Relaxed structures from a DFT study of an O vacancy holding one H in amorphous InGaZnO4 of low density (4.75 g/cm³)

They can include metastable forms and reference structures, such as a clean host or a free molecule. Learned potentials proposed many of the starting structures, and made any amorphous part.

A periodic cell (24 Ga, 24 In, 96 O and 24 Zn atoms), relaxed in r2SCAN:
168
Lattice="13.9184 0 0 0 13.9184 0 0 0 13.9184" pbc="T T T"
O 6.549 2.579 0.014
O 9.537 12.6 0.027
O 12.07 11.012 0.115
O 11.61 7.933 0.228
O 0.167 9.108 0.183
Ga 10.061 10.849 0.172
In 2.536 13.671 0.167
In 13.151 4.505 0.346
O 4.174 1.1 0.394
O 0.961 1.088 0.691
O 5.862 11.679 0.747
In 1.561 10.595 0.78
O 12.292 13.616 0.786
In 5.852 13.798 0.802
O 9.222 3.484 1.157
O 12.708 2.617 1.305
O 6.759 5.414 1.315
O 9.555 6.323 1.419
In 13.352 7.489 1.439
In 7.336 10.437 1.489
Zn 10.204 13.603 1.482
O 2.886 12.199 1.621
Ga 13.371 0.899 1.694
Zn 7.438 2.427 1.712
O 4.584 7.756 1.674
O 7.605 0.527 1.806
O 9.642 10.008 1.791
Zn 12.596 11.808 1.796
O 12.577 5.53 2.052
In 10.932 2.861 2.179
Ga 8.408 4.959 2.158
O 7.276 8.541 2.308
O 2.104 9.236 2.297
O 0.323 11.335 2.572
In 6.129 6.834 2.773
Ga 3.758 8.892 2.846
O 11.033 12.226 2.849
In 9.222 7.928 2.881
O 10.4 1.002 2.964
O 8.002 11.837 2.987
Ga 4.061 12.178 3.01
O 5.384 13.429 2.966
O 7.769 3.438 3.335
O 13.186 8.377 3.306
O 4.8 10.471 3.277
Ga 7.21 13.469 3.345
O 13.507 0.295 3.412
Zn 11.316 5.551 3.49
Ga 9.659 11.11 3.455
O 8.084 6.108 3.639
Zn 0.665 9.594 3.575
O 10.577 3.819 3.937
O 10.727 7.181 4.12
In 0.84 12.599 4.153
O 9.277 9.507 4.349
O 5.438 5.691 4.37
In 11.702 13.511 4.444
In 9.226 2.162 4.539
O 2.906 12.637 4.498
O 3.977 8.343 4.606
Zn 11.839 8.566 4.697
O 7.88 0.471 4.762
Ga 5.343 9.913 5
In 7.215 4.691 5.066
O 10.103 11.921 5.241
O 1.148 10.164 5.35
O 6.527 8.523 5.466
O 13.224 12.483 5.523
O 6.832 11.117 5.559
Ga 8.006 9.613 5.652
O 10.576 0.781 5.828
Zn 9 13.313 5.881
O 8.14 3.034 6.109
In 5.163 6.892 6.059
In 2.653 8.999 6.249
O 11.938 9.761 6.155
O 4.15 10.524 6.248
Ga 3.481 12.221 6.223
Zn 13.576 10.759 6.498
Ga 10.585 10.85 6.721
O 5.017 13.094 6.833
O 6.656 5.634 6.865
O 9.05 9.861 7.12
Ga 6.511 12.07 7.112
O 3.662 7.483 7.289
In 7.639 1.634 7.546
O 7.888 13.303 7.488
Zn 11.15 0.584 7.636
O 2.42 12.602 7.647
O 2.04 9.498 8.145
O 10.753 12.163 8.065
Zn 4.363 0.011 8.405
O 5.728 1.431 8.376
O 13.749 11.002 8.484
O 6.702 10.988 8.593
Ga 1.742 11.225 8.627
O 9.485 1.108 8.664
Zn 6.742 5.106 8.664
O 12.563 0.367 8.858
Zn 8.333 9.987 8.882
Zn 12.539 12.371 9.072
Zn 9.152 13.034 9.059
O 7.636 3.198 9.173
Zn 3.246 8.287 9.181
O 5.138 4.287 9.508
Ga 5.881 2.658 9.726
O 0.726 2.33 10.046
In 9.529 2.682 10.047
O 4.164 9.927 10.033
O 3.704 0.071 10.138
O 7.309 6.38 10.079
O 9.706 9.628 10.074
Ga 12.978 1.497 10.224
O 4.445 7.087 10.23
Ga 5.809 10.575 10.162
O 11.644 2.776 10.335
O 9.849 4.795 10.342
Zn 0.109 9.847 10.295
Zn 2.521 1.558 10.507
O 1.631 11.325 10.492
O 6.961 9.106 10.621
O 13.485 5.585 10.744
O 1.642 8.54 10.686
O 9.193 12.315 10.823
Ga 6.054 7.521 10.859
Ga 10.556 11.044 10.914
In 4.01 5.19 11.001
O 12.247 11.75 10.961
In 1.079 4.103 11.105
In 11.754 4.718 11.088
Ga 8.609 5.809 11.196
O 5.816 1.842 11.378
O 3.137 3.171 11.422
Zn 2.83 9.85 11.44
Zn 2.329 12.818 11.371
O 2.124 5.795 11.463
O 12.985 8.757 11.502
O 6.088 11.773 11.487
Zn 5.206 13.593 11.497
O 13.025 0.636 11.911
In 0.558 7.199 11.865
In 8.7 9.037 11.883
O 8.999 2.207 12.026
O 1.899 0.687 12.165
O 9.42 7.121 12.251
Ga 7.335 1.687 12.531
O 10.544 9.96 12.491
Zn 8.025 12.285 12.483
O 7.879 4.831 12.56
O 3.82 12.736 12.651
O 0.048 3.316 12.755
O 6.035 7.264 12.76
In 12.89 12.641 12.826
O 6.88 13.852 12.822
Ga 0.424 1.528 12.876
O 4.851 4.732 12.895
In 4.529 2.681 13.029
Ga 12.412 9.327 13.149
Zn 4.897 11.188 13.088
Zn 9.383 3.735 13.188
O 11.126 4.895 13.156
O 3.575 9.721 13.249
O 8.106 10.374 13.378
O 0.978 12.159 13.376
Ga 6.411 5.498 13.45
Zn 4.641 8.211 13.74
O 0.183 6.279 13.752
Ga 10.44 6.602 13.758

A periodic cell (24 Ga, 1 H, 24 In, 95 O and 24 Zn atoms, charge +1), relaxed in r2SCAN:
168
Lattice="13.9184 0 0 0 13.9184 0 0 0 13.9184" pbc="T T T"
O 6.621 2.61 0.061
O 12.125 10.948 0.113
O 9.547 12.598 0.123
O 11.909 7.876 0.174
Ga 10.104 10.855 0.204
In 2.556 13.789 0.211
In 13.093 4.432 0.306
O 4.201 1.196 0.436
O 0.921 1.126 0.708
In 1.637 10.682 0.71
O 5.869 11.751 0.757
O 12.292 13.54 0.785
In 5.871 13.882 0.824
In 0.118 7.67 1.024
O 12.538 2.513 1.207
O 9.373 3.612 1.273
O 6.802 5.484 1.312
O 9.581 6.5 1.318
In 7.317 10.482 1.482
Zn 10.24 13.698 1.514
O 4.59 7.764 1.645
Ga 13.299 0.896 1.674
Zn 7.568 2.483 1.73
O 2.799 12.273 1.67
O 9.693 10.008 1.841
Zn 12.564 11.792 1.808
O 7.61 0.564 1.887
O 12.268 4.989 2.124
Ga 8.483 5.093 2.087
O 2.027 9.111 2.116
O 7.262 8.614 2.346
In 11.112 3.204 2.491
O 0.261 11.137 2.555
In 6.146 6.883 2.778
In 9.228 7.999 2.813
Ga 3.682 8.861 2.794
O 11.021 12.245 2.897
O 10.471 1.11 2.98
O 13.636 7.75 2.992
O 7.982 11.803 3.031
Ga 4.02 12.199 3.024
O 5.353 13.432 2.977
Zn 12.178 6.529 3.116
O 4.699 10.464 3.23
O 13.499 0.22 3.372
O 7.886 3.485 3.368
Ga 7.168 13.429 3.369
Zn 0.573 9.377 3.525
Ga 9.657 11.131 3.495
O 8.168 6.168 3.608
O 10.831 7.353 4.053
In 0.802 12.497 4.073
H 10.61 3.514 4.215
O 5.505 5.72 4.369
O 9.286 9.498 4.434
In 9.146 2.021 4.487
O 2.845 12.601 4.503
In 11.712 13.524 4.472
O 3.912 8.336 4.557
O 7.826 0.398 4.806
Ga 5.255 9.915 4.958
In 7.28 4.715 5.054
Zn 11.119 8.671 5.238
O 0.985 9.934 5.298
O 10.08 11.898 5.309
O 6.474 8.556 5.432
O 13.21 12.378 5.473
O 6.751 11.154 5.551
Ga 7.919 9.678 5.668
O 10.561 0.743 5.863
Zn 8.988 13.304 5.944
O 8.177 3.007 6.08
In 5.183 6.888 6.071
In 2.604 8.966 6.226
O 4.063 10.531 6.197
Ga 3.443 12.248 6.237
O 11.805 9.781 6.489
Zn 13.543 10.704 6.511
O 4.977 13.125 6.832
O 6.723 5.665 6.857
Ga 10.473 10.962 6.904
Ga 6.471 12.109 7.122
O 8.955 9.884 7.155
O 3.678 7.503 7.278
O 7.862 13.316 7.532
In 7.649 1.671 7.566
Zn 11.118 0.574 7.693
O 2.395 12.64 7.661
O 2.048 9.546 8.114
O 10.699 12.255 8.195
Zn 4.366 0.044 8.422
O 5.748 1.45 8.405
O 13.748 11.017 8.487
O 6.637 11.027 8.602
O 9.465 1.128 8.707
Zn 6.804 5.132 8.667
Ga 1.752 11.259 8.65
O 12.589 0.375 8.852
Zn 8.228 9.954 8.927
Zn 12.571 12.397 9.118
O 7.659 3.235 9.181
Zn 3.263 8.327 9.163
Zn 9.069 13.096 9.156
O 5.173 4.323 9.476
Ga 5.902 2.694 9.739
O 0.766 2.311 10.039
In 9.54 2.71 10.079
O 7.355 6.4 10.108
O 9.673 9.696 10.076
O 4.137 9.954 10.062
O 3.742 0.078 10.167
Ga 13.009 1.503 10.217
O 4.477 7.127 10.221
Zn 0.087 9.827 10.203
Ga 5.768 10.626 10.184
O 11.662 2.771 10.318
O 9.877 4.821 10.321
Zn 2.562 1.559 10.53
O 1.616 11.351 10.512
O 13.518 5.544 10.626
O 1.647 8.562 10.6
O 6.969 9.152 10.589
Ga 6.086 7.549 10.846
Ga 10.532 11.091 10.919
O 9.185 12.373 10.909
In 11.786 4.716 11.042
In 4.048 5.215 10.965
O 12.244 11.74 10.983
In 1.123 4.084 11.085
Ga 8.675 5.843 11.22
O 2.144 5.807 11.343
O 12.927 8.692 11.35
O 5.863 1.907 11.407
O 3.186 3.196 11.427
Zn 2.784 9.863 11.454
O 6.082 11.801 11.52
Zn 2.281 12.816 11.479
Zn 5.209 13.628 11.522
In 0.547 7.168 11.66
O 13.041 0.622 11.897
In 8.693 9.065 11.888
O 9.048 2.265 12.077
O 1.921 0.74 12.197
O 9.52 7.184 12.215
O 10.552 9.968 12.499
Ga 7.381 1.731 12.554
O 7.976 4.895 12.622
Zn 8.042 12.325 12.561
O 0.03 3.316 12.703
O 3.827 12.804 12.718
O 6.095 7.341 12.755
In 12.902 12.635 12.828
O 6.9 13.898 12.848
Ga 0.408 1.533 12.878
O 4.92 4.793 12.864
In 4.585 2.75 13.044
Ga 12.421 9.334 13.002
O 11.187 4.951 13.111
Zn 4.901 11.242 13.101
Zn 9.468 3.762 13.277
O 3.579 9.775 13.259
O 1.014 12.249 13.348
Ga 6.47 5.569 13.441
O 8.135 10.389 13.411
O 0.311 6.123 13.633
Ga 10.574 6.689 13.709
Zn 4.675 8.265 13.721
O 0.397 9.239 13.657

A periodic cell (24 Ga, 1 H, 24 In, 95 O and 24 Zn atoms, charge +1), relaxed in HSE06:
168
Lattice="13.9184 0 0 0 13.9184 0 0 0 13.9184" pbc="T T T"
O 6.638 2.641 0.03
O 12.106 10.971 0.125
O 9.549 12.609 0.13
O 11.903 7.886 0.158
Ga 10.093 10.864 0.208
In 2.577 13.818 0.23
In 13.098 4.439 0.302
O 4.228 1.201 0.41
O 0.928 1.119 0.725
O 5.897 11.745 0.749
In 1.586 10.722 0.763
O 12.299 13.557 0.817
In 5.867 13.862 0.813
In 0.077 7.669 0.994
O 12.566 2.533 1.24
O 9.389 3.631 1.27
O 6.813 5.486 1.29
O 9.577 6.521 1.299
In 7.333 10.48 1.485
Zn 10.261 13.708 1.519
Ga 13.31 0.914 1.701
Zn 7.537 2.5 1.72
O 4.593 7.764 1.659
O 2.794 12.295 1.67
Zn 12.543 11.79 1.831
O 7.567 0.579 1.877
O 9.691 10.025 1.853
O 12.267 5.01 2.104
Ga 8.495 5.107 2.064
O 2.052 9.169 2.134
O 7.273 8.608 2.327
In 11.119 3.228 2.489
O 0.25 11.163 2.59
In 6.156 6.877 2.747
In 9.234 8 2.807
Ga 3.694 8.871 2.802
O 11.009 12.259 2.93
O 10.469 1.139 2.975
O 13.677 7.729 2.965
O 7.971 11.81 3.031
Ga 4 12.204 3.04
O 5.338 13.426 2.968
Zn 12.214 6.527 3.152
O 4.69 10.477 3.253
O 13.497 0.242 3.401
O 7.886 3.489 3.356
Ga 7.151 13.438 3.354
Zn 0.595 9.366 3.527
Ga 9.639 11.138 3.512
O 8.174 6.166 3.587
O 10.835 7.359 4.04
In 0.791 12.53 4.095
H 10.627 3.532 4.212
O 5.518 5.727 4.338
O 9.265 9.492 4.433
In 9.142 2.025 4.455
O 2.824 12.602 4.514
In 11.717 13.523 4.489
O 3.906 8.34 4.561
O 7.841 0.402 4.776
In 7.286 4.723 5.027
Ga 5.236 9.915 4.977
Zn 11.069 8.65 5.274
O 0.954 9.849 5.327
O 10.05 11.88 5.328
O 6.456 8.561 5.444
O 13.202 12.364 5.471
O 6.74 11.144 5.58
Ga 7.904 9.671 5.673
O 10.577 0.733 5.86
Zn 8.984 13.319 5.939
O 8.198 3.016 6.046
In 5.174 6.88 6.034
In 2.593 8.944 6.237
O 4.03 10.526 6.194
Ga 3.419 12.241 6.258
O 11.777 9.771 6.507
Zn 13.528 10.672 6.518
O 6.713 5.662 6.819
Ga 10.452 10.953 6.919
O 4.958 13.1 6.857
Ga 6.474 12.114 7.139
O 3.673 7.47 7.247
O 8.95 9.845 7.155
O 7.851 13.345 7.525
In 7.691 1.714 7.553
O 2.309 12.611 7.621
Zn 11.13 0.582 7.698
O 2.051 9.526 8.124
O 10.685 12.25 8.201
O 5.787 1.529 8.344
Zn 4.434 0.133 8.403
O 13.739 10.99 8.506
Zn 6.8 5.161 8.643
O 6.664 11.045 8.622
O 9.474 1.151 8.7
Ga 1.744 11.239 8.65
O 12.59 0.367 8.871
Zn 8.225 9.9 8.925
Zn 3.284 8.289 9.142
Zn 12.565 12.38 9.132
O 7.69 3.26 9.163
Zn 9.064 13.113 9.151
O 5.181 4.336 9.465
Ga 5.936 2.724 9.72
O 4.176 9.899 10.041
O 3.801 0.115 10.134
O 0.763 2.288 10.059
In 9.547 2.721 10.08
O 7.372 6.413 10.09
O 9.673 9.723 10.093
Ga 13.002 1.495 10.233
O 4.494 7.096 10.227
Zn 0.126 9.768 10.181
Ga 5.783 10.61 10.185
O 11.661 2.77 10.329
O 9.893 4.831 10.308
Zn 2.571 1.522 10.55
O 1.639 11.302 10.512
O 13.525 5.507 10.611
O 1.661 8.505 10.597
O 6.989 9.139 10.593
Ga 6.095 7.541 10.846
Ga 10.513 11.124 10.934
O 9.167 12.396 10.912
In 11.787 4.715 11.027
In 4.046 5.195 10.956
O 12.21 11.79 11.014
In 1.13 4.049 11.087
Ga 8.69 5.857 11.198
O 2.143 5.765 11.32
O 5.892 1.959 11.384
O 3.193 3.177 11.437
O 12.963 8.682 11.375
Zn 2.822 9.803 11.428
O 6.062 11.776 11.53
Zn 5.164 13.579 11.511
In 0.548 7.122 11.628
Zn 2.162 12.732 11.604
O 13.028 0.64 11.929
In 8.712 9.075 11.89
O 9.046 2.266 12.063
O 1.905 0.71 12.208
O 9.524 7.196 12.202
Ga 7.377 1.731 12.535
O 10.561 9.985 12.503
O 7.997 4.913 12.601
Zn 8.03 12.337 12.565
O 0.068 3.316 12.735
O 6.104 7.325 12.746
O 3.792 12.784 12.736
O 4.927 4.794 12.848
O 6.868 13.908 12.83
Ga 0.414 1.53 12.896
In 12.86 12.66 12.855
In 4.612 2.756 13.022
Ga 12.423 9.353 13.004
O 11.201 4.96 13.091
Zn 4.886 11.228 13.118
O 3.614 9.737 13.226
Zn 9.466 3.764 13.27
Ga 6.482 5.558 13.418
O 8.155 10.386 13.418
O 0.976 12.257 13.36
O 0.299 6.133 13.613
Ga 10.576 6.693 13.694
Zn 4.671 8.226 13.723
O 0.367 9.287 13.719

A periodic cell (24 Ga, 24 In, 96 O and 24 Zn atoms), relaxed in HSE06:
168
Lattice="13.9184 0 0 0 13.9184 0 0 0 13.9184" pbc="T T T"
O 9.544 12.609 0.034
O 12.067 11.031 0.115
O 11.616 7.928 0.224
O 0.143 9.135 0.243
Ga 10.061 10.86 0.171
In 2.532 13.67 0.154
In 13.162 4.516 0.343
O 4.178 1.097 0.37
O 0.967 1.091 0.691
O 5.882 11.673 0.745
In 1.509 10.632 0.832
O 12.304 13.633 0.798
In 5.831 13.779 0.802
O 9.236 3.496 1.159
O 12.709 2.635 1.315
O 6.765 5.414 1.301
O 9.552 6.338 1.412
In 13.346 7.488 1.44
In 7.357 10.439 1.486
Zn 10.243 13.608 1.477
O 2.869 12.221 1.629
Ga 13.38 0.922 1.699
Zn 7.415 2.444 1.707
O 4.579 7.751 1.689
O 7.546 0.546 1.804
O 9.642 10.029 1.793
Zn 12.584 11.817 1.803
O 12.589 5.53 2.046
Ga 8.413 4.969 2.146
In 10.935 2.87 2.181
O 7.281 8.537 2.285
O 2.114 9.27 2.301
O 0.302 11.345 2.612
In 6.133 6.828 2.749
In 9.21 7.923 2.89
Ga 3.755 8.892 2.853
O 11.029 12.238 2.875
O 10.396 1.023 2.955
O 7.992 11.847 2.983
Ga 4.037 12.18 3.023
O 5.366 13.418 2.968
O 7.779 3.45 3.33
O 13.212 8.336 3.318
O 4.773 10.476 3.299
Ga 7.192 13.476 3.335
O 13.504 0.315 3.418
Zn 11.343 5.549 3.507
Ga 9.643 11.12 3.462
O 8.077 6.109 3.629
Zn 0.671 9.58 3.587
O 10.593 3.812 3.94
O 10.721 7.181 4.114
In 0.832 12.636 4.154
O 5.444 5.693 4.345
O 9.239 9.511 4.334
In 9.224 2.165 4.524
O 2.882 12.637 4.513
In 11.708 13.51 4.454
O 3.963 8.338 4.608
O 7.897 0.471 4.736
Zn 11.866 8.533 4.71
In 7.208 4.692 5.048
Ga 5.323 9.91 5.013
O 10.089 11.908 5.252
O 1.13 10.097 5.377
O 6.505 8.522 5.472
O 13.229 12.485 5.515
O 6.818 11.103 5.582
Ga 7.989 9.602 5.651
O 10.592 0.78 5.819
Zn 9.002 13.322 5.875
In 5.15 6.881 6.029
O 8.131 3.025 6.086
O 11.928 9.752 6.158
O 4.119 10.514 6.243
Ga 3.466 12.212 6.236
In 2.644 8.975 6.261
Zn 13.57 10.744 6.501
Ga 10.57 10.831 6.724
O 6.631 5.621 6.838
O 5.006 13.068 6.853
O 9.048 9.819 7.112
Ga 6.518 12.071 7.126
O 3.654 7.451 7.264
In 7.649 1.654 7.545
O 7.883 13.323 7.481
Zn 11.161 0.633 7.636
O 2.391 12.589 7.641
O 10.742 12.135 8.073
O 2.049 9.484 8.154
Zn 4.374 0.053 8.392
O 5.738 1.46 8.355
O 13.752 10.994 8.496
O 6.73 10.993 8.603
Ga 1.742 11.208 8.628
O 9.489 1.129 8.655
Zn 6.721 5.124 8.652
O 12.561 0.372 8.864
Zn 8.339 9.931 8.874
Zn 12.529 12.364 9.074
Zn 9.164 13.043 9.051
O 7.644 3.197 9.167
Zn 3.267 8.259 9.167
O 5.135 4.283 9.512
Ga 5.894 2.666 9.722
In 9.524 2.689 10.05
O 4.203 9.885 10.019
O 3.709 0.083 10.127
O 0.713 2.334 10.054
O 7.317 6.384 10.068
O 9.71 9.646 10.093
Ga 12.967 1.498 10.233
O 4.463 7.059 10.234
Ga 5.83 10.564 10.161
O 11.634 2.78 10.338
O 9.852 4.801 10.334
Zn 0.142 9.807 10.28
Zn 2.516 1.563 10.52
O 1.663 11.305 10.491
O 6.981 9.095 10.629
O 13.475 5.57 10.747
O 1.651 8.505 10.69
O 9.194 12.333 10.825
Ga 6.062 7.516 10.863
Ga 10.55 11.066 10.928
In 4.005 5.178 11
O 12.227 11.79 10.978
In 1.07 4.094 11.106
In 11.744 4.72 11.078
Ga 8.616 5.823 11.185
Zn 2.366 12.816 11.339
O 5.823 1.847 11.367
O 3.136 3.166 11.438
O 2.117 5.773 11.432
Zn 2.861 9.812 11.421
O 13.017 8.761 11.531
O 6.083 11.772 11.476
Zn 5.208 13.588 11.5
In 0.557 7.175 11.85
O 13.017 0.654 11.927
In 8.717 9.047 11.887
O 8.988 2.212 12.016
O 1.879 0.665 12.157
O 9.421 7.132 12.246
Ga 7.329 1.687 12.529
O 10.553 9.971 12.497
Zn 8.031 12.301 12.485
O 7.896 4.847 12.55
O 3.819 12.734 12.657
O 0.074 3.323 12.775
O 6.04 7.245 12.754
In 12.889 12.656 12.833
O 6.869 13.86 12.83
Ga 0.428 1.532 12.88
O 4.854 4.726 12.884
In 4.538 2.684 13.025
O 11.133 4.906 13.142
Zn 4.906 11.184 13.088
Zn 9.38 3.736 13.188
Ga 12.42 9.334 13.165
O 3.633 9.696 13.209
Ga 6.418 5.485 13.436
O 8.121 10.376 13.376
O 0.953 12.17 13.416
O 0.186 6.29 13.748
Zn 4.645 8.182 13.748
Ga 10.44 6.608 13.752
O 6.554 2.609 13.912

A periodic cell (24 Ga, 1 H, 24 In, 95 O and 24 Zn atoms, net moment 1 μB), relaxed in r2SCAN:
168
Lattice="13.9184 0 0 0 13.9184 0 0 0 13.9184" pbc="T T T"
O 0.236 9.185 0.049
O 6.557 2.572 0.063
O 12.086 11.022 0.109
O 9.539 12.62 0.057
O 11.709 7.927 0.193
Ga 10.081 10.875 0.182
In 2.513 13.745 0.203
In 13.188 4.52 0.321
O 4.158 1.152 0.443
O 0.899 1.145 0.702
In 1.588 10.644 0.754
O 5.861 11.704 0.755
O 12.281 13.644 0.777
In 5.836 13.833 0.81
O 9.262 3.503 1.247
O 6.779 5.453 1.313
In 13.579 7.582 1.311
O 12.604 2.707 1.375
O 9.683 6.335 1.442
In 7.33 10.437 1.462
Zn 10.225 13.697 1.469
O 2.863 12.234 1.623
Ga 13.278 0.997 1.692
Zn 7.528 2.417 1.729
O 4.558 7.747 1.673
O 7.596 0.513 1.85
O 9.65 10.003 1.784
Zn 12.584 11.847 1.793
O 13.014 5.645 2.043
Ga 8.418 4.994 2.137
O 7.259 8.532 2.261
O 2.054 9.208 2.254
O 0.329 11.376 2.543
In 10.972 3.144 2.551
In 6.109 6.842 2.785
Ga 3.706 8.875 2.837
O 11.007 12.25 2.841
O 10.434 1.085 2.949
In 9.189 7.953 2.878
Zn 11.449 5.868 2.996
O 7.974 11.781 2.996
Ga 4.034 12.176 3.01
O 5.353 13.424 2.969
O 13.142 8.466 3.175
O 4.749 10.461 3.262
Ga 7.17 13.397 3.342
O 13.468 0.347 3.402
O 7.824 3.442 3.378
Ga 9.657 11.101 3.446
O 8.082 6.114 3.627
Zn 0.635 9.639 3.562
O 10.738 7.174 4.058
In 0.822 12.674 4.103
O 9.256 9.494 4.345
O 5.434 5.68 4.375
In 11.679 13.518 4.436
H 10.488 3.27 4.453
O 2.88 12.648 4.495
In 9.095 1.984 4.578
O 3.955 8.328 4.593
Zn 11.858 8.579 4.627
O 7.825 0.328 4.803
Ga 5.318 9.9 4.978
In 7.193 4.66 5.071
O 10.105 11.862 5.239
O 1.135 10.117 5.344
O 6.51 8.508 5.425
O 13.224 12.479 5.483
Ga 7.987 9.6 5.648
O 6.812 11.099 5.564
O 10.522 0.679 5.868
Zn 8.979 13.199 5.934
O 8.004 2.938 6.117
In 5.166 6.881 6.067
O 11.947 9.729 6.131
In 2.644 8.984 6.248
O 4.131 10.524 6.222
Ga 3.467 12.224 6.212
Zn 13.574 10.76 6.469
Ga 10.584 10.792 6.722
O 5.005 13.086 6.835
O 6.673 5.631 6.867
O 9.038 9.814 7.117
Ga 6.477 12.04 7.125
O 3.669 7.483 7.292
O 7.865 13.255 7.527
In 7.6 1.576 7.604
Zn 11.114 0.54 7.663
O 2.442 12.627 7.661
O 2.076 9.529 8.14
O 10.734 12.102 8.08
O 5.7 1.373 8.443
Zn 4.307 13.884 8.421
O 13.764 11.01 8.457
O 6.681 10.945 8.592
Ga 1.753 11.245 8.633
O 9.461 1.07 8.704
Zn 6.752 5.082 8.669
O 12.553 0.34 8.848
Zn 8.321 9.952 8.88
Zn 12.53 12.346 9.062
Zn 9.133 12.995 9.084
O 7.623 3.17 9.202
Zn 3.253 8.293 9.187
O 5.128 4.268 9.476
Ga 5.861 2.642 9.748
O 0.731 2.293 10.024
In 9.516 2.657 10.08
O 7.307 6.341 10.113
O 9.703 9.629 10.077
O 4.165 9.919 10.066
O 3.691 0.05 10.172
Ga 12.977 1.476 10.205
O 4.464 7.087 10.226
Ga 5.808 10.572 10.182
O 11.636 2.747 10.319
Zn 0.105 9.87 10.268
O 9.847 4.769 10.366
Zn 2.531 1.548 10.531
O 1.624 11.339 10.496
O 13.458 5.556 10.643
O 1.644 8.559 10.645
O 6.972 9.1 10.617
Ga 6.065 7.516 10.867
Ga 10.56 11.04 10.912
O 9.196 12.309 10.853
In 1.065 4.088 11.04
In 4.015 5.179 10.968
O 12.251 11.745 10.96
In 11.759 4.678 11.097
O 2.107 5.795 11.246
Ga 8.619 5.787 11.227
O 5.813 1.868 11.419
O 3.135 3.174 11.44
O 12.959 8.764 11.431
Zn 2.814 9.852 11.452
O 6.076 11.783 11.496
Zn 2.292 12.806 11.455
Zn 5.194 13.603 11.509
In 0.534 7.18 11.724
O 13.018 0.635 11.898
In 8.699 9.049 11.886
O 9.012 2.22 12.076
O 1.891 0.715 12.195
O 9.425 7.134 12.254
O 10.547 9.965 12.5
Zn 8.033 12.308 12.511
Ga 7.34 1.706 12.562
O 7.924 4.835 12.627
O 0.009 3.327 12.702
O 3.82 12.782 12.707
O 6.046 7.289 12.772
In 12.886 12.657 12.826
O 6.878 13.867 12.838
Ga 0.398 1.544 12.869
O 4.868 4.753 12.876
In 4.531 2.708 13.052
Ga 12.422 9.348 13.091
Zn 4.888 11.217 13.099
O 11.16 4.918 13.168
Zn 9.438 3.721 13.272
O 3.568 9.746 13.264
O 0.993 12.211 13.348
Ga 6.424 5.52 13.448
O 8.111 10.393 13.372
O 0.235 6.284 13.599
Ga 10.493 6.644 13.72
Zn 4.641 8.231 13.746
